Relaxed structures: Fm-3m NbN(100) on P-4m2 Si3Ge(112) [diamond structure (110)]

9 cells of NbN(100) on 2 of Si3Ge(112), with [02-1] along [20-1]; the film is strained by +1.6% and −4.3% in the plane and +0.8% along its normal. The learned potential PET-MAD placed the film on the substrate, for up to three pairs of terminations. DFT then relaxed up to 6 Å on each side of the interface, with the rest of the substrate held and the rest of the film rigid, and the same atoms of each slab alone.

The strained slab of Fm-3m NbN(100) alone (54 N and 54 Nb atoms), relaxed in r2SCAN+rVV10:
108
Lattice="5.4703 7.7543 0 -5.4703 7.7543 0 0 0 25.6" pbc="T T F"
N 1.083 2.267 7.035
N -0.737 4.846 7.047
N 1.693 6.575 7.045
N -2.558 7.439 7.033
N 4.127 8.289 7.036
N 2.298 10.887 7.047
N -1.954 11.741 7.021
N 0.478 13.473 7.035
N -0.129 9.162 7.054
Nb -1.044 2.691 7.398
Nb 1.398 4.416 7.394
Nb -2.863 5.29 7.397
Nb 3.82 6.136 7.393
Nb -0.436 7.002 7.4
Nb -4.684 7.87 7.393
Nb 2.007 8.732 7.401
Nb -2.259 9.593 7.395
Nb 0.167 11.324 7.396
Nb 1.129 2.238 9.341
Nb -0.688 4.847 9.345
Nb 1.72 6.546 9.342
Nb -2.526 7.402 9.339
Nb 4.175 8.297 9.34
Nb -0.081 9.134 9.344
Nb 2.35 10.841 9.344
Nb -1.899 11.729 9.338
Nb 0.51 13.436 9.342
N -0.989 2.696 9.52
N 1.441 4.388 9.511
N -2.824 5.242 9.515
N 3.854 6.141 9.509
N -0.4 6.994 9.525
N -4.646 7.835 9.512
N 2.047 8.689 9.524
N -2.207 9.562 9.512
N 0.228 11.28 9.515
N 1.086 2.276 11.598
N -0.739 4.862 11.606
N 1.69 6.584 11.6
N -2.563 7.444 11.594
N 4.124 8.308 11.599
N -0.131 9.17 11.605
N 2.303 10.89 11.601
N -1.953 11.754 11.591
N 0.475 13.479 11.598
Nb -1.046 2.713 11.826
Nb 1.383 4.441 11.825
Nb -2.882 5.303 11.827
Nb 3.81 6.161 11.825
Nb -0.447 7.023 11.83
Nb -4.697 7.886 11.825
Nb 1.985 8.748 11.828
Nb -2.269 9.61 11.826
Nb 0.166 11.332 11.827
Nb 1.311 2.131 13.916
N -0.816 2.561 13.916
N 1.615 4.285 13.916
Nb -0.512 4.715 13.916
N -2.639 5.146 13.916
N 4.047 6.008 13.916
Nb 1.919 6.439 13.916
N -0.208 6.869 13.916
Nb -2.335 7.3 13.916
N -4.463 7.731 13.916
Nb 4.35 8.162 13.916
N 2.223 8.593 13.916
Nb 0.096 9.023 13.916
N -2.032 9.454 13.916
Nb 2.527 10.747 13.916
N 0.4 11.177 13.916
Nb -1.728 11.608 13.916
Nb 0.704 13.331 13.916
N 1.31 2.13 16.088
N -0.513 4.715 16.088
N 1.918 6.438 16.088
N -2.336 7.3 16.088
N 4.35 8.161 16.088
N 0.095 9.023 16.088
N 2.526 10.746 16.088
N -1.729 11.608 16.088
N 0.703 13.331 16.088
Nb -0.816 2.562 16.292
Nb 1.616 4.285 16.292
Nb -2.639 5.146 16.292
Nb 4.047 6.008 16.292
Nb -0.208 6.87 16.292
Nb -4.463 7.731 16.292
Nb 2.223 8.593 16.292
Nb -2.031 9.454 16.292
Nb 0.4 11.178 16.292
Nb 1.324 2.129 18.223
Nb -0.5 4.714 18.223
Nb 1.931 6.437 18.223
Nb -2.323 7.298 18.223
Nb 4.363 8.16 18.223
Nb 0.108 9.022 18.223
Nb 2.539 10.745 18.223
Nb -1.715 11.606 18.223
Nb 0.716 13.33 18.223
N -0.803 2.559 18.504
N 1.628 4.283 18.504
N -2.627 5.144 18.504
N 4.059 6.006 18.504
N -0.195 6.867 18.504
N -4.45 7.729 18.504
N 2.236 8.591 18.504
N -2.019 9.452 18.504
N 0.412 11.175 18.504
